Relaxed structures from a DFT study of Ta on Al's site at the 1/2⟨110⟩ 60° dislocation in Al (Fm-3m)

They can include metastable forms and reference structures, such as a clean host or a free molecule. Learned potentials proposed many of the starting structures, and made any amorphous part.

The defect in the dipole's cell (Al629Ta), relaxed in PBEsol with the first 426 atoms held:
630
Lattice="43.3893 0 -0.7098 1.2841 27.7781 0.7352 0 0 8.5178" pbc="T T T"
Al 20.826 1.059 -0.305
Al 42.283 10.453 -0.291
Al 27.617 3.15 -0.191
Al 22.583 3.271 -0.233
Al 24.313 5.518 -0.17
Al 40.767 8.048 -0.192
Al 32.639 3.179 -0.118
Al 37.671 3.33 -0.068
Al 29.294 5.449 -0.14
Al 34.268 5.519 -0.109
Al 39.254 5.678 -0.104
Al 26.018 7.792 -0.125
Al 30.944 7.769 -0.119
Al 21.109 7.94 -0.125
Al 35.867 7.873 -0.133
Al 22.811 10.21 -0.08
Al 41.154 1.187 -0.003
Al 42.734 3.523 -0.03
Al 2.209 8.272 0.344
Al 3.698 10.674 0.251
Al 0.896 5.864 0.652
Al 2.873 1.386 0.794
Al 4.491 3.717 0.83
Al 44.328 24.488 0.819
Al 40.845 26.63 0.753
Al 42.745 22.14 0.854
Al 8.019 1.49 0.991
Al 42.991 15.171 1.014
Al 23.372 0.953 1.127
Al 18.273 1.177 1.109
Al 13.153 1.408 1.09
Al 9.747 3.768 1.118
Al 6.125 5.994 1.135
Al 41.42 12.756 1.096
Al 25.104 3.194 1.203
Al 20.053 3.373 1.179
Al 14.944 3.61 1.175
Al 21.814 5.596 1.242
Al 43.195 8.152 1.166
Al 39.868 10.345 1.187
Al 30.129 3.143 1.265
Al 35.153 3.246 1.332
Al 26.805 5.466 1.262
Al 31.78 5.468 1.298
Al 36.758 5.592 1.316
Al 16.768 5.804 1.251
Al 41.759 5.77 1.322
Al 11.492 6.012 1.274
Al 28.48 7.762 1.299
Al 33.406 7.808 1.298
Al 23.559 7.853 1.292
Al 18.676 8.045 1.302
Al 38.322 7.954 1.264
Al 13.914 8.303 1.338
Al 25.244 10.131 1.331
Al 38.609 1.086 1.392
Al 40.196 3.424 1.367
Al 9.278 8.399 1.398
Al 20.391 10.314 1.353
Al 15.6 10.571 1.396
Al 22.07 12.585 1.393
Al 17.28 12.84 1.433
Al 10.841 10.766 1.463
Al 12.485 13.056 1.479
Al 18.94 15.113 1.468
Al 14.131 15.335 1.505
Al 9.285 15.421 1.545
Al 15.8 17.611 1.541
Al 2.543 26.828 1.519
Al 4.59 8.361 1.597
Al 6.091 10.733 1.584
Al 7.673 13.087 1.55
Al 4.438 15.35 1.617
Al 1.169 17.57 1.647
Al 6.042 17.709 1.586
Al 10.927 17.733 1.557
Al 2.744 19.945 1.594
Al 17.502 19.881 1.586
Al 12.593 20.028 1.586
Al 7.667 20.05 1.58
Al 19.306 22.127 1.638
Al 4.342 22.299 1.57
Al 14.298 22.302 1.631
Al 9.317 22.37 1.6
Al 5.97 24.639 1.578
Al 7.621 26.969 1.622
Al 2.851 12.971 1.67
Al 21.102 24.333 1.704
Al 16.026 24.549 1.694
Al 10.992 24.67 1.651
Al 12.698 26.944 1.728
Al 1.298 10.569 1.763
Al 17.784 26.762 1.766
Al 1.9 3.621 2.147
Al 0.314 1.288 2.159
Al 3.465 5.945 2.217
Al 43.389 26.731 2.198
Al 5.437 1.463 2.298
Al 43.678 19.864 2.326
Al 7.12 3.751 2.441
Al 43.83 12.869 2.449
Al 20.826 1.059 2.534
Al 15.714 1.298 2.523
Al 10.59 1.477 2.476
Al 42.283 10.453 2.548
Al 27.617 3.15 2.649
Al 22.583 3.271 2.606
Al 17.508 3.488 2.596
Al 12.357 3.721 2.583
Al 40.767 8.048 2.648
Al 32.639 3.179 2.722
Al 29.294 5.449 2.7
Al 24.312 5.518 2.669
Al 34.268 5.519 2.73
Al 19.304 5.694 2.663
Al 39.254 5.678 2.736
Al 14.176 5.92 2.684
Al 8.78 6.023 2.666
Al 26.018 7.792 2.714
Al 30.943 7.769 2.72
Al 21.109 7.94 2.714
Al 35.867 7.873 2.706
Al 16.274 8.166 2.736
Al 41.154 1.187 2.837
Al 37.671 3.33 2.771
Al 42.734 3.523 2.809
Al 11.592 8.408 2.785
Al 22.811 10.21 2.76
Al 17.988 10.436 2.791
Al 13.221 10.698 2.846
Al 19.672 12.708 2.832
Al 6.946 8.365 2.88
Al 8.466 10.761 2.934
Al 14.886 12.964 2.875
Al 10.078 13.096 2.929
Al 16.541 15.235 2.907
Al 11.711 15.399 2.942
Al 18.22 17.507 2.947
Al 5.264 13.044 3.023
Al 6.861 15.402 2.995
Al 3.602 17.651 3.031
Al 8.484 17.739 2.988
Al 13.367 17.689 2.969
Al 19.935 19.776 2.998
Al 5.204 20.01 3.003
Al 15.051 19.967 3.008
Al 10.131 20.057 3.002
Al 1.852 22.226 2.984
Al 6.83 22.35 3.002
Al 11.806 22.353 3.037
Al 3.457 24.572 2.968
Al 8.481 24.676 3.034
Al 5.082 26.911 2.983
Al 3.698 10.674 3.091
Al 2.017 15.271 3.087
Al 16.796 22.224 3.058
Al 18.557 24.448 3.121
Al 13.506 24.626 3.097
Al 10.161 26.978 3.105
Al 2.209 8.272 3.184
Al 20.337 26.644 3.191
Al 15.237 26.868 3.173
Al 0.896 5.864 3.491
Al 2.873 1.386 3.633
Al 40.845 26.63 3.592
Al 4.491 3.717 3.669
Al 42.745 22.14 3.694
Al 44.328 24.488 3.658
Al 8.019 1.49 3.83
Al 18.273 1.177 3.948
Al 13.153 1.408 3.929
Al 41.42 12.756 3.935
Al 42.991 15.171 3.853
Al 23.372 0.953 3.966
Al 25.104 3.194 4.042
Al 20.053 3.373 4.018
Al 14.944 3.61 4.014
Al 9.747 3.768 3.958
Al 6.125 5.994 3.974
Al 43.195 8.152 4.005
Al 39.868 10.345 4.027
Al 30.129 3.143 4.105
Al 26.805 5.466 4.102
Al 31.78 5.468 4.137
Al 21.814 5.596 4.082
Al 16.768 5.804 4.09
Al 11.492 6.012 4.114
Al 28.48 7.762 4.138
Al 33.406 7.808 4.137
Al 23.559 7.853 4.131
Al 18.676 8.045 4.142
Al 38.322 7.954 4.104
Al 38.609 1.086 4.231
Al 35.153 3.246 4.171
Al 40.196 3.424 4.206
Al 36.758 5.592 4.155
Al 41.759 5.77 4.161
Al 13.914 8.303 4.177
Al 9.278 8.399 4.238
Al 25.244 10.131 4.17
Al 20.391 10.314 4.192
Al 15.6 10.571 4.235
Al 22.07 12.585 4.233
Al 10.841 10.766 4.302
Al 17.28 12.84 4.272
Al 12.485 13.056 4.318
Al 18.94 15.113 4.308
Al 14.131 15.335 4.344
Al 4.59 8.361 4.436
Al 6.091 10.733 4.423
Al 7.673 13.087 4.389
Al 9.285 15.421 4.384
Al 15.8 17.611 4.38
Al 6.042 17.709 4.425
Al 10.927 17.733 4.397
Al 2.744 19.945 4.433
Al 17.502 19.881 4.426
Al 12.593 20.028 4.425
Al 7.667 20.05 4.419
Al 4.342 22.299 4.409
Al 9.317 22.37 4.44
Al 5.97 24.639 4.417
Al 2.543 26.828 4.358
Al 2.851 12.971 4.509
Al 4.438 15.35 4.456
Al 1.169 17.57 4.487
Al 19.306 22.127 4.477
Al 14.298 22.302 4.47
Al 21.102 24.333 4.543
Al 16.026 24.549 4.533
Al 10.992 24.67 4.49
Al 7.621 26.969 4.461
Al 1.298 10.569 4.602
Al 17.784 26.762 4.605
Al 12.698 26.944 4.567
Al 0.314 1.288 4.998
Al 1.9 3.621 4.986
Al 43.389 26.731 5.037
Al 5.437 1.463 5.137
Al 3.465 5.945 5.056
Al 43.678 19.864 5.165
Al 10.59 1.477 5.316
Al 7.12 3.751 5.281
Al 43.83 12.869 5.289
Al 20.826 1.059 5.374
Al 15.714 1.298 5.362
Al 22.583 3.271 5.445
Al 17.508 3.488 5.436
Al 12.357 3.721 5.422
Al 42.283 10.453 5.387
Al 27.617 3.15 5.488
Al 29.294 5.449 5.539
Al 24.312 5.518 5.508
Al 19.304 5.694 5.502
Al 14.176 5.92 5.523
Al 8.78 6.023 5.506
Al 35.867 7.873 5.545
Al 40.767 8.048 5.487
Al 32.639 3.179 5.561
Al 37.671 3.33 5.61
Al 42.734 3.523 5.648
Al 34.268 5.519 5.57
Al 39.254 5.678 5.575
Al 26.018 7.792 5.553
Al 30.944 7.769 5.56
Al 21.109 7.94 5.553
Al 16.274 8.166 5.576
Al 11.592 8.408 5.624
Al 22.811 10.21 5.599
Al 17.988 10.436 5.63
Al 41.154 1.187 5.676
Al 6.946 8.365 5.72
Al 13.221 10.698 5.685
Al 19.672 12.708 5.671
Al 14.886 12.964 5.714
Al 16.541 15.235 5.746
Al 8.466 10.761 5.773
Al 10.078 13.096 5.768
Al 6.861 15.402 5.835
Al 11.711 15.399 5.781
Al 18.22 17.507 5.787
Al 8.484 17.739 5.827
Al 13.367 17.689 5.809
Al 19.935 19.776 5.837
Al 5.204 20.01 5.842
Al 15.051 19.967 5.847
Al 10.131 20.057 5.841
Al 1.852 22.226 5.823
Al 6.83 22.35 5.841
Al 3.457 24.572 5.807
Al 5.082 26.911 5.823
Al 3.698 10.674 5.93
Al 5.264 13.044 5.863
Al 2.017 15.271 5.926
Al 3.602 17.651 5.871
Al 16.796 22.224 5.897
Al 11.806 22.353 5.877
Al 13.506 24.626 5.936
Al 8.481 24.676 5.873
Al 10.161 26.978 5.945
Al 2.209 8.272 6.023
Al 18.557 24.448 5.96
Al 20.337 26.644 6.031
Al 15.237 26.868 6.012
Al 0.896 5.864 6.33
Al 40.845 26.63 6.432
Al 2.873 1.386 6.472
Al 4.491 3.717 6.508
Al 42.745 22.14 6.533
Al 44.328 24.488 6.497
Al 8.019 1.49 6.669
Al 42.991 15.171 6.692
Al 23.372 0.953 6.806
Al 18.273 1.177 6.787
Al 13.153 1.408 6.769
Al 9.747 3.768 6.797
Al 6.125 5.994 6.814
Al 43.195 8.152 6.845
Al 41.42 12.756 6.775
Al 30.129 3.143 6.944
Al 25.104 3.194 6.882
Al 20.053 3.373 6.858
Al 14.944 3.61 6.853
Al 26.805 5.466 6.941
Al 21.814 5.596 6.921
Al 16.768 5.804 6.929
Al 38.322 7.954 6.943
Al 39.868 10.345 6.866
Al 35.153 3.246 7.01
Al 40.196 3.424 7.046
Al 31.78 5.468 6.976
Al 36.758 5.592 6.995
Al 41.759 5.77 7
Al 11.493 6.012 6.953
Al 28.48 7.762 6.977
Al 33.406 7.808 6.976
Al 23.559 7.853 6.971
Al 18.676 8.045 6.981
Al 13.914 8.303 7.016
Al 25.244 10.131 7.01
Al 20.391 10.314 7.032
Al 38.609 1.086 7.071
Al 9.278 8.399 7.077
Al 15.6 10.571 7.074
Al 10.841 10.766 7.142
Al 22.07 12.585 7.072
Al 17.28 12.84 7.112
Al 18.94 15.113 7.147
Al 7.673 13.087 7.228
Al 12.485 13.056 7.157
Al 14.131 15.335 7.183
Al 9.285 15.421 7.223
Al 15.8 17.611 7.219
Al 10.927 17.733 7.236
Al 4.342 22.299 7.248
Al 2.543 26.828 7.197
Al 4.59 8.361 7.275
Al 6.091 10.733 7.262
Al 2.851 12.971 7.348
Al 4.438 15.35 7.295
Al 1.169 17.57 7.326
Al 6.042 17.709 7.265
Al 2.744 19.945 7.273
Al 17.502 19.881 7.265
Al 12.593 20.028 7.264
Al 7.667 20.05 7.258
Al 19.306 22.127 7.316
Al 14.298 22.302 7.31
Al 9.317 22.37 7.279
Al 5.97 24.639 7.256
Al 10.992 24.67 7.33
Al 7.621 26.969 7.301
Al 1.298 10.569 7.442
Al 21.102 24.333 7.382
Al 16.026 24.549 7.372
Al 17.784 26.762 7.445
Al 12.698 26.944 7.406
Al 0.314 1.288 7.838
Al 1.9 3.621 7.826
Al 3.465 5.945 7.895
Al 43.389 26.731 7.876
Al 5.437 1.463 7.977
Al 43.678 19.864 8.005
Al 7.12 3.751 8.12
Al 43.83 12.869 8.128
Al 15.714 1.298 8.202
Al 10.59 1.477 8.155
Al 17.508 3.488 8.275
Al 12.357 3.721 8.262
Al 19.304 5.694 8.341
Al 8.78 6.023 8.345
Al 14.176 5.92 8.362
Al 16.274 8.166 8.415
Al 11.592 8.408 8.464
Al 17.988 10.436 8.47
Al 13.221 10.698 8.524
Al 19.672 12.708 8.511
Al 6.946 8.365 8.559
Al 8.466 10.761 8.613
Al 14.886 12.964 8.553
Al 10.078 13.096 8.607
Al 16.541 15.235 8.586
Al 11.711 15.399 8.621
Al 18.22 17.507 8.626
Al 13.367 17.689 8.648
Al 3.457 24.572 8.647
Al 5.264 13.044 8.702
Al 6.861 15.402 8.674
Al 3.602 17.651 8.71
Al 8.484 17.739 8.667
Al 19.935 19.776 8.677
Al 5.204 20.01 8.681
Al 15.051 19.967 8.687
Al 10.131 20.057 8.68
Al 1.852 22.226 8.663
Al 16.796 22.224 8.737
Al 6.83 22.35 8.681
Al 11.806 22.353 8.716
Al 8.481 24.676 8.713
Al 5.082 26.911 8.662
Al 2.017 15.271 8.766
Al 18.557 24.448 8.8
Al 13.506 24.626 8.776
Al 10.161 26.978 8.784
Al 20.337 26.644 8.87
Al 15.237 26.868 8.852
Al 25.911 0.88 -0.277
Al 39.009 12.64 -0.255
Al 30.987 0.849 -0.181
Al 37.441 10.248 -0.181
Al 36.062 0.986 -0.064
Al 27.689 10.091 -0.093
Al 32.569 10.114 -0.121
Al 29.337 12.403 -0.074
Al 34.167 12.48 -0.141
Al 30.945 14.784 -0.068
Al 24.482 12.488 -0.039
Al 26.127 14.766 -0.008
Al 27.782 17.053 0.023
Al 29.342 19.405 0.092
Al 24.711 19.525 0.135
Al 27.142 21.789 0.181
Al 32.438 21.798 0.22
Al 28.864 24.055 0.313
Al 23.665 24.212 0.281
Al 30.58 26.333 0.438
Al 25.455 26.411 0.362
Al 34.08 24.09 0.53
Al 35.725 26.424 0.644
Al 37.689 21.942 0.792
Al 39.249 24.289 0.771
Al 41.242 19.768 0.949
Al 39.725 17.358 1.061
Al 28.446 0.848 1.18
Al 36.587 12.548 1.23
Al 38.178 14.936 1.159
Al 36.418 19.523 1.156
Al 33.523 0.902 1.305
Al 30.129 10.08 1.318
Al 35.006 10.173 1.275
Al 31.753 12.425 1.314
Al 33.347 14.793 1.298
Al 34.904 17.151 1.252
Al 26.903 12.418 1.364
Al 28.531 14.71 1.39
Al 23.725 14.859 1.432
Al 30.135 17.032 1.421
Al 31.676 19.444 1.423
Al 25.394 17.129 1.467
Al 20.626 17.385 1.512
Al 27.037 19.415 1.536
Al 22.338 19.655 1.567
Al 29.72 21.809 1.646
Al 24.413 21.905 1.617
Al 26.243 24.102 1.708
Al 31.45 24.055 1.794
Al 28.009 26.352 1.803
Al 22.893 26.524 1.774
Al 35.058 21.854 1.92
Al 33.154 26.354 1.953
Al 36.682 24.177 2.124
Al 38.285 26.521 2.132
Al 41.798 24.395 2.22
Al 40.237 22.047 2.26
Al 42.139 17.471 2.409
Al 38.819 19.657 2.446
Al 40.583 15.057 2.503
Al 25.912 0.876 2.566
Al 39.008 12.642 2.583
Al 37.312 17.236 2.559
Al 30.988 0.851 2.66
Al 27.687 10.088 2.747
Al 32.569 10.118 2.723
Al 37.442 10.247 2.658
Al 34.168 12.483 2.7
Al 35.756 14.856 2.654
Al 36.063 0.986 2.776
Al 29.331 12.398 2.768
Al 24.481 12.486 2.8
Al 30.943 14.723 2.779
Al 26.124 14.763 2.835
Al 32.501 17.125 2.777
Al 34.01 19.476 2.788
Al 21.334 14.98 2.871
Al 27.761 17.038 2.861
Al 23.012 17.249 2.913
Al 29.379 19.393 2.91
Al 24.7 19.522 2.97
Al 27.05 21.81 3.02
Al 32.405 21.801 3.049
Al 21.839 22.015 3.05
Al 23.659 24.215 3.123
Al 28.831 24.069 3.151
Al 25.452 26.411 3.205
Al 30.578 26.338 3.275
Al 34.069 24.09 3.362
Al 35.72 26.416 3.481
Al 37.697 21.944 3.627
Al 39.256 24.291 3.61
Al 41.24 19.766 3.788
Al 39.724 17.359 3.894
Al 28.446 0.847 4.021
Al 38.172 14.939 3.996
Al 36.415 19.529 3.985
Al 33.524 0.901 4.143
Al 35.005 10.171 4.116
Al 36.59 12.545 4.065
Al 33.349 14.791 4.145
Al 34.888 17.166 4.111
Al 30.13 10.079 4.158
Al 26.903 12.42 4.208
Al 31.753 12.42 4.165
Al 28.532 14.712 4.232
Al 30.138 17.041 4.229
Al 23.725 14.858 4.274
Al 25.395 17.129 4.309
Al 31.659 19.504 4.338
Al 20.625 17.385 4.353
Al 27.039 19.414 4.356
Al 22.339 19.655 4.408
Al 29.747 21.804 4.425
Al 24.413 21.905 4.463
Al 26.251 24.091 4.555
Al 31.45 24.054 4.633
Al 22.895 26.524 4.614
Al 28.01 26.346 4.653
Al 35.084 21.871 4.758
Al 33.154 26.34 4.796
Al 36.684 24.175 4.964
Al 38.289 26.523 4.97
Al 40.236 22.046 5.096
Al 41.8 24.393 5.061
Al 42.135 17.472 5.246
Al 40.584 15.056 5.341
Al 38.817 19.656 5.281
Al 25.909 0.878 5.404
Al 39.009 12.64 5.423
Al 37.328 17.231 5.389
Al 30.986 0.842 5.499
Al 37.441 10.246 5.497
Al 34.169 12.476 5.543
Al 35.768 14.84 5.489
Al 36.063 0.985 5.614
Al 27.69 10.091 5.586
Al 32.569 10.111 5.564
Al 29.336 12.402 5.61
Al 24.482 12.487 5.639
Al 30.947 14.781 5.622
Al 32.508 17.184 5.637
Al 34.03 19.507 5.643
Al 26.127 14.767 5.677
Al 21.332 14.982 5.711
Al 27.785 17.052 5.696
Al 29.336 19.419 5.747
Al 23.017 17.254 5.753
Al 24.713 19.525 5.805
Al 27.15 21.786 5.861
Al 32.457 21.835 5.886
Al 21.839 22.018 5.892
Al 28.878 24.035 5.998
Al 23.667 24.212 5.965
Al 25.458 26.406 6.046
Al 30.578 26.327 6.111
Al 34.088 24.08 6.22
Al 35.73 26.422 6.316
Al 39.254 24.293 6.449
Al 37.72 21.948 6.461
Al 41.239 19.769 6.626
Al 39.726 17.356 6.735
Al 38.184 14.934 6.834
Al 36.432 19.517 6.827
Al 28.448 0.841 6.858
Al 36.592 12.545 6.907
Al 34.949 17.127 6.919
Al 33.527 0.906 6.982
Al 30.133 10.081 6.995
Al 35.008 10.168 6.955
Al 26.906 12.426 7.046
Al 31.753 12.452 6.999
Al 33.349 14.824 6.983
Al 28.54 14.726 7.07
Al 23.725 14.86 7.113
Al 25.401 17.124 7.147
Al 30.155 17.131 7.087
Ta 31.667 19.535 7.149
Al 20.626 17.385 7.191
Al 27.019 19.401 7.209
Al 22.346 19.656 7.247
Al 29.877 21.775 7.298
Al 24.432 21.901 7.3
Al 26.274 24.08 7.39
Al 31.481 24.097 7.482
Al 28.017 26.346 7.486
Al 22.896 26.523 7.454
Al 35.162 21.887 7.63
Al 33.171 26.351 7.634
Al 36.697 24.195 7.804
Al 38.296 26.528 7.81
Al 40.229 22.046 7.94
Al 41.797 24.392 7.899
Al 42.135 17.472 8.086
Al 38.814 19.657 8.127
Al 40.585 15.055 8.182
Al 37.337 17.223 8.238
Al 35.773 14.841 8.331
Al 32.521 17.161 8.433
Al 34.067 19.467 8.421
Al 21.331 14.982 8.549
Al 23.018 17.253 8.59
Al 21.84 22.017 8.728
